Relaxed surfaces of TaRu3 (P-6m2)

Miller indices refer to the conventional cell with roughly a = 2.8 Å, c = 8.9 Å. A slab's termination, or an adsorbate's site, needn't be the most stable one. Unless it was free, the lattice is the bulk crystal's, which may come from another functional.

A (0001) slab with H added as an adsorbate (1 H, 21 Ru and 7 Ta atoms), relaxed in r2SCAN with the first 14 atoms held:
29
Lattice="-1.3772 7.1562 0 -6.8861 2.3854 0 0 0 21.7247" pbc="T T F"
Ru 0 0 6.288
Ru -4.132 2.385 6.288
Ru -1.377 2.385 6.288
Ru -5.509 4.771 6.288
Ru -2.754 4.771 6.288
Ru -6.886 7.156 6.288
Ru -4.132 7.156 6.288
Ru -2.754 1.59 8.284
Ru -6.886 3.976 8.284
Ru -4.132 3.976 8.284
Ru -1.377 3.976 8.284
Ru -5.509 6.361 8.284
Ru -2.754 6.361 8.284
Ru -6.886 8.746 8.284
Ta -6.885 2.388 10.644
Ta -1.381 2.379 10.649
Ta -5.501 4.771 10.649
Ta -2.753 4.769 10.644
Ta -6.889 7.163 10.649
Ta -4.134 7.156 10.644
Ta -4.131 2.386 10.764
Ru -6.886 3.985 12.785
Ru -1.369 3.972 12.785
Ru -5.517 6.356 12.785
Ru -2.754 6.361 12.773
Ru -2.68 1.536 12.865
Ru -4.121 4.067 12.865
Ru -6.97 8.71 12.865
H -4.132 2.386 13.669

A (0001) slab with H added as an adsorbate (1 H, 21 Ru and 7 Ta atoms), relaxed in r2SCAN with the first 14 atoms held:
29
Lattice="-1.3772 7.1562 0 -6.8861 2.3854 0 0 0 21.7247" pbc="T T F"
Ru 0 0 6.288
Ru -4.132 2.385 6.288
Ru -1.377 2.385 6.288
Ru -5.509 4.771 6.288
Ru -2.754 4.771 6.288
Ru -6.886 7.156 6.288
Ru -4.132 7.156 6.288
Ru -2.754 1.59 8.284
Ru -6.886 3.976 8.284
Ru -4.132 3.976 8.284
Ru -1.377 3.976 8.284
Ru -5.509 6.361 8.284
Ru -2.754 6.361 8.284
Ru -6.886 8.746 8.284
Ta -4.14 2.383 10.621
Ta -5.507 4.779 10.621
Ta -2.748 4.765 10.621
Ta -6.886 7.156 10.625
Ta -0.004 0.005 10.722
Ta -1.379 2.38 10.722
Ta -4.125 7.157 10.722
Ru -4.132 3.976 12.751
Ru -1.385 4.018 12.784
Ru -5.541 6.334 12.784
Ru -6.846 8.732 12.784
Ru -2.803 1.645 12.882
Ru -6.815 3.99 12.882
Ru -2.777 6.292 12.882
H -1.377 0.795 13.705

A (0001) slab with H added as an adsorbate (1 H, 21 Ru and 7 Ta atoms), relaxed in r2SCAN with the first 14 atoms held:
29
Lattice="-1.3772 7.1562 0 -6.8861 2.3854 0 0 0 21.7247" pbc="T T F"
Ru -2.754 1.59 6.416
Ru -6.886 3.976 6.416
Ru -4.132 3.976 6.416
Ru -1.377 3.976 6.416
Ru -5.509 6.361 6.416
Ru -2.754 6.361 6.416
Ru -6.886 8.746 6.416
Ta 0 0 8.57
Ta -4.132 2.385 8.57
Ta -1.377 2.385 8.57
Ta -5.509 4.771 8.57
Ta -2.754 4.771 8.57
Ta -6.886 7.156 8.57
Ta -4.132 7.156 8.57
Ru -2.754 1.587 10.934
Ru -1.38 3.976 10.946
Ru -5.51 6.364 10.935
Ru -2.76 6.36 10.935
Ru -6.889 3.974 10.956
Ru -4.134 3.977 10.956
Ru -6.886 8.746 10.956
Ru -1.391 2.388 12.943
Ru -2.749 4.779 12.944
Ru -6.886 7.145 12.944
Ru -4.134 7.156 12.945
Ru -6.88 2.39 12.966
Ru -4.143 2.391 12.966
Ru -5.512 4.76 12.967
H -5.512 3.18 14.046

A (0001) slab with H added as an adsorbate (1 H, 21 Ru and 7 Ta atoms), relaxed in r2SCAN with the first 14 atoms held:
29
Lattice="-1.3772 7.1562 0 -6.8861 2.3854 0 0 0 21.7247" pbc="T T F"
Ru -2.754 1.59 6.416
Ru -6.886 3.976 6.416
Ru -4.132 3.976 6.416
Ru -1.377 3.976 6.416
Ru -5.509 6.361 6.416
Ru -2.754 6.361 6.416
Ru -6.886 8.746 6.416
Ta 0 0 8.57
Ta -4.132 2.385 8.57
Ta -1.377 2.385 8.57
Ta -5.509 4.771 8.57
Ta -2.754 4.771 8.57
Ta -6.886 7.156 8.57
Ta -4.132 7.156 8.57
Ru -6.889 3.967 10.938
Ru -2.746 6.363 10.938
Ru -6.892 8.753 10.938
Ru -2.748 1.588 10.959
Ru -4.137 3.971 10.959
Ru -1.378 3.983 10.959
Ru -5.509 6.361 10.961
Ru 0 0 12.969
Ru -4.127 2.38 12.951
Ru -1.374 2.392 12.951
Ru -5.521 4.776 12.951
Ru -2.762 4.77 12.951
Ru -4.13 7.143 12.951
Ru -6.876 7.164 12.951
H 0 0 14.612

A (0001) slab (21 Ru and 7 Ta atoms), relaxed in r2SCAN with the first 14 atoms held:
28
Lattice="-1.3772 7.1562 0 -6.8861 2.3854 0 0 0 21.7247" pbc="T T F"
Ru 0 0 6.288
Ru -4.132 2.385 6.288
Ru -1.377 2.385 6.288
Ru -5.509 4.771 6.288
Ru -2.754 4.771 6.288
Ru -6.886 7.156 6.288
Ru -4.132 7.156 6.288
Ru -2.754 1.59 8.284
Ru -6.886 3.976 8.284
Ru -4.132 3.976 8.284
Ru -1.377 3.976 8.284
Ru -5.509 6.361 8.284
Ru -2.754 6.361 8.284
Ru -6.886 8.746 8.284
Ta 0 0 10.664
Ta -4.132 2.385 10.664
Ta -1.377 2.385 10.664
Ta -5.509 4.771 10.664
Ta -2.754 4.771 10.664
Ta -6.886 7.156 10.664
Ta -4.132 7.156 10.664
Ru -2.754 1.59 12.812
Ru -6.886 3.976 12.812
Ru -4.132 3.976 12.812
Ru -1.377 3.976 12.812
Ru -5.509 6.361 12.812
Ru -2.754 6.361 12.812
Ru -6.886 8.747 12.812

A (0001) slab with S added as an adsorbate (21 Ru, 1 S and 7 Ta atoms), relaxed in r2SCAN with the first 14 atoms held:
29
Lattice="-1.3772 7.1562 0 -6.8861 2.3854 0 0 0 21.7247" pbc="T T F"
Ru -2.754 1.59 6.416
Ru -6.886 3.976 6.416
Ru -4.132 3.976 6.416
Ru -1.377 3.976 6.416
Ru -5.509 6.361 6.416
Ru -2.754 6.361 6.416
Ru -6.886 8.746 6.416
Ta 0 0 8.57
Ta -4.132 2.385 8.57
Ta -1.377 2.385 8.57
Ta -5.509 4.771 8.57
Ta -2.754 4.771 8.57
Ta -6.886 7.156 8.57
Ta -4.132 7.156 8.57
Ru -2.754 1.59 10.929
Ru -6.902 3.956 10.933
Ru -4.107 3.972 10.933
Ru -5.518 6.384 10.933
Ru -1.398 3.965 10.954
Ru -2.754 6.385 10.954
Ru -6.866 8.734 10.954
Ru -5.509 4.771 12.931
Ru -2.749 4.834 12.946
Ru -6.943 7.129 12.946
Ru -8.211 9.506 12.946
Ru -1.247 2.446 13.009
Ru -4.249 2.468 13.009
Ru -4.144 7.013 13.009
S -2.754 1.59 14.504

A (0001) slab with S added as an adsorbate (21 Ru, 1 S and 7 Ta atoms), relaxed in r2SCAN with the first 14 atoms held:
29
Lattice="-1.3772 7.1562 0 -6.8861 2.3854 0 0 0 21.7247" pbc="T T F"
Ru -2.754 1.59 6.416
Ru -6.886 3.976 6.416
Ru -4.132 3.976 6.416
Ru -1.377 3.976 6.416
Ru -5.509 6.361 6.416
Ru -2.754 6.361 6.416
Ru -6.886 8.746 6.416
Ta 0 0 8.57
Ta -4.132 2.385 8.57
Ta -1.377 2.385 8.57
Ta -5.509 4.771 8.57
Ta -2.754 4.771 8.57
Ta -6.886 7.156 8.57
Ta -4.132 7.156 8.57
Ru -2.752 1.585 10.939
Ru -5.506 6.365 10.939
Ru -2.76 6.362 10.939
Ru -6.886 3.975 10.952
Ru -4.132 3.976 10.952
Ru -1.377 3.976 10.958
Ru -6.886 8.747 10.952
Ru -1.394 2.394 12.942
Ru -2.739 4.781 12.942
Ru -6.885 7.138 12.942
Ru -4.132 7.156 12.936
Ru -6.843 2.395 12.995
Ru -4.161 2.417 12.995
Ru -5.522 4.729 12.995
S -5.509 3.181 14.758

A (0001) slab with O added as an adsorbate (1 O, 12 Ru and 4 Ta atoms), relaxed in RPBE with the first 8 atoms held:
17
Lattice="5.5754 0 0 -2.7877 4.8284 0 0 0 21.7947" pbc="T T F"
Ru 0 0 6.284
Ru 2.788 0 6.284
Ru -1.394 2.414 6.284
Ru 1.394 2.414 6.284
Ru 0 1.609 8.31
Ru 2.788 1.609 8.31
Ru -1.394 4.024 8.31
Ru 1.394 4.024 8.31
Ta 2.788 0.005 10.689
Ta 1.398 2.412 10.689
Ta 4.177 2.412 10.689
Ta 0 0 10.756
Ru 2.788 1.609 12.828
Ru 0 1.709 12.976
Ru -1.308 3.974 12.976
Ru 1.308 3.974 12.976
O 0 0 14.045

A (0001) slab with O added as an adsorbate (1 O, 12 Ru and 4 Ta atoms), relaxed in RPBE with the first 8 atoms held:
17
Lattice="5.5754 0 0 -2.7877 4.8284 0 0 0 21.7947" pbc="T T F"
Ru 0 1.609 6.412
Ru 2.788 1.609 6.412
Ru -1.394 4.024 6.412
Ru 1.394 4.024 6.412
Ta 0 0 8.592
Ta 2.788 0 8.592
Ta -1.394 2.414 8.592
Ta 1.394 2.414 8.592
Ru 0 1.609 10.885
Ru 2.788 1.615 11.028
Ru -1.399 4.021 11.028
Ru 1.399 4.021 11.028
Ru 2.788 0 13.015
Ru 1.49 2.47 13.082
Ru 4.085 2.47 13.082
Ru 2.788 4.717 13.082
O 0 1.609 14.169

A (0001) slab with CO added as an adsorbate (1 C, 1 O, 12 Ru and 4 Ta atoms), relaxed in RPBE with the first 8 atoms held:
18
Lattice="5.5754 0 0 -2.7877 4.8284 0 0 0 21.7947" pbc="T T F"
Ru 0 0 6.284
Ru 2.788 0 6.284
Ru -1.394 2.414 6.284
Ru 1.394 2.414 6.284
Ru 0 1.609 8.31
Ru 2.788 1.609 8.31
Ru -1.394 4.024 8.31
Ru 1.394 4.024 8.31
Ta -1.392 2.416 10.683
Ta 1.392 2.415 10.683
Ta 0 4.826 10.683
Ta 0 0 10.791
Ru 2.788 1.61 12.784
Ru 0 1.684 12.988
Ru -1.329 3.987 12.988
Ru 1.329 3.986 12.988
C 5.575 0 14.264
O 0.001 0 15.469

A (0001) slab with CO added as an adsorbate (1 C, 1 O, 12 Ru and 4 Ta atoms), relaxed in RPBE with the first 8 atoms held:
18
Lattice="5.5754 0 0 -2.7877 4.8284 0 0 0 21.7947" pbc="T T F"
Ru 0 0 6.284
Ru 2.788 0 6.284
Ru -1.394 2.414 6.284
Ru 1.394 2.414 6.284
Ru 0 1.609 8.31
Ru 2.788 1.609 8.31
Ru -1.394 4.024 8.31
Ru 1.394 4.024 8.31
Ta -1.394 2.414 10.662
Ta 1.394 2.416 10.729
Ta 0.002 4.827 10.729
Ta 2.786 4.827 10.729
Ru 1.394 4.024 12.828
Ru -0.056 1.642 12.974
Ru 2.844 1.642 12.973
Ru -1.394 3.959 12.973
C 1.394 0.805 14.261
O 1.395 0.805 15.463

A (0001) slab with CO added as an adsorbate (1 C, 1 O, 12 Ru and 4 Ta atoms), relaxed in RPBE with the first 8 atoms held:
18
Lattice="5.5754 0 0 -2.7877 4.8284 0 0 0 21.7947" pbc="T T F"
Ru 0 1.609 6.412
Ru 2.788 1.609 6.412
Ru -1.394 4.024 6.412
Ru 1.394 4.024 6.412
Ta 0 0 8.592
Ta 2.788 0 8.592
Ta -1.394 2.414 8.592
Ta 1.394 2.414 8.592
Ru 0 1.6 10.992
Ru 2.788 1.61 10.985
Ru -1.404 4.031 10.994
Ru 1.404 4.031 10.994
Ru -1.393 2.415 13.005
Ru 1.393 2.415 13.005
Ru 0 4.828 13.005
Ru 0 0.001 13.168
C 0 0.002 15.066
O -2.788 4.827 16.231

A (0001) slab (12 Ru and 4 Ta atoms), relaxed in RPBE with the first 8 atoms held:
16
Lattice="5.5754 0 0 -2.7877 4.8284 0 0 0 21.7947" pbc="T T F"
Ru 0 0 6.284
Ru 2.788 0 6.284
Ru -1.394 2.414 6.284
Ru 1.394 2.414 6.284
Ru 0 1.609 8.31
Ru 2.788 1.609 8.31
Ru -1.394 4.024 8.31
Ru 1.394 4.024 8.31
Ta 0 0 10.711
Ta 2.788 0 10.711
Ta -1.394 2.414 10.711
Ta 1.394 2.414 10.711
Ru 0 1.609 12.886
Ru 2.788 1.609 12.886
Ru -1.394 4.024 12.886
Ru 1.394 4.024 12.886

A (0001) slab with OH added as an adsorbate (1 H, 1 O, 21 Ru and 7 Ta atoms), relaxed in r2SCAN with the first 14 atoms held:
30
Lattice="-1.3772 7.1562 0 -6.8861 2.3854 0 0 0 21.7247" pbc="T T F"
Ru -2.754 1.59 6.416
Ru -6.886 3.976 6.416
Ru -4.132 3.976 6.416
Ru -1.377 3.976 6.416
Ru -5.509 6.361 6.416
Ru -2.754 6.361 6.416
Ru -6.886 8.746 6.416
Ta 0 0 8.57
Ta -4.132 2.385 8.57
Ta -1.377 2.385 8.57
Ta -5.509 4.771 8.57
Ta -2.754 4.771 8.57
Ta -6.886 7.156 8.57
Ta -4.132 7.156 8.57
Ru -2.754 1.59 10.925
Ru -6.894 3.98 10.959
Ru -4.13 3.966 10.959
Ru -1.391 3.964 10.952
Ru -5.501 6.367 10.959
Ru -2.757 6.379 10.952
Ru -6.869 8.74 10.952
Ru -2.759 4.838 12.945
Ru -6.942 7.118 12.944
Ru -8.203 9.512 12.944
Ru -4.155 2.396 12.975
Ru -1.356 2.401 12.975
Ru -5.509 4.771 12.956
Ru -4.128 7.13 12.976
O -2.752 1.59 14.439
H -2.757 1.587 15.402

A (0001) slab with OH added as an adsorbate (1 H, 1 O, 21 Ru and 7 Ta atoms), relaxed in r2SCAN with the first 14 atoms held:
30
Lattice="-1.3772 7.1562 0 -6.8861 2.3854 0 0 0 21.7247" pbc="T T F"
Ru -2.754 1.59 6.416
Ru -6.886 3.976 6.416
Ru -4.132 3.976 6.416
Ru -1.377 3.976 6.416
Ru -5.509 6.361 6.416
Ru -2.754 6.361 6.416
Ru -6.886 8.746 6.416
Ta 0 0 8.57
Ta -4.132 2.385 8.57
Ta -1.377 2.385 8.57
Ta -5.509 4.771 8.57
Ta -2.754 4.771 8.57
Ta -6.886 7.156 8.57
Ta -4.132 7.156 8.57
Ru -6.894 3.975 10.941
Ru -4.128 3.983 10.941
Ru -6.882 8.739 10.942
Ru -2.76 1.585 10.961
Ru -1.377 3.975 10.953
Ru -5.502 6.357 10.961
Ru -2.755 6.368 10.961
Ru -1.392 2.395 12.942
Ru -2.738 4.779 12.942
Ru -6.887 7.138 12.942
Ru -6.845 2.394 12.965
Ru -4.159 2.417 12.964
Ru -5.522 4.731 12.965
Ru -4.131 7.156 12.955
O -5.508 3.181 14.535
H -5.506 3.168 15.497

A (0001) slab with OH added as an adsorbate (1 H, 1 O, 21 Ru and 7 Ta atoms), relaxed in r2SCAN with the first 14 atoms held:
30
Lattice="-1.3772 7.1562 0 -6.8861 2.3854 0 0 0 21.7247" pbc="T T F"
Ru -2.754 1.59 6.416
Ru -6.886 3.976 6.416
Ru -4.132 3.976 6.416
Ru -1.377 3.976 6.416
Ru -5.509 6.361 6.416
Ru -2.754 6.361 6.416
Ru -6.886 8.746 6.416
Ta 0 0 8.57
Ta -4.132 2.385 8.57
Ta -1.377 2.385 8.57
Ta -5.509 4.771 8.57
Ta -2.754 4.771 8.57
Ta -6.886 7.156 8.57
Ta -4.132 7.156 8.57
Ru -6.882 8.758 10.937
Ru -2.76 1.609 10.957
Ru -6.895 3.98 10.952
Ru -4.128 3.978 10.953
Ru -1.383 3.991 10.959
Ru -5.499 6.391 10.96
Ru -2.742 6.377 10.958
Ru -5.511 4.816 12.929
Ru -6.885 7.154 12.936
Ru -6.838 2.414 12.98
Ru -4.166 2.42 12.983
Ru -1.385 2.408 12.952
Ru -2.774 4.776 12.953
Ru -4.101 7.156 12.952
O -5.503 2.302 14.656
H -5.508 3.027 15.292
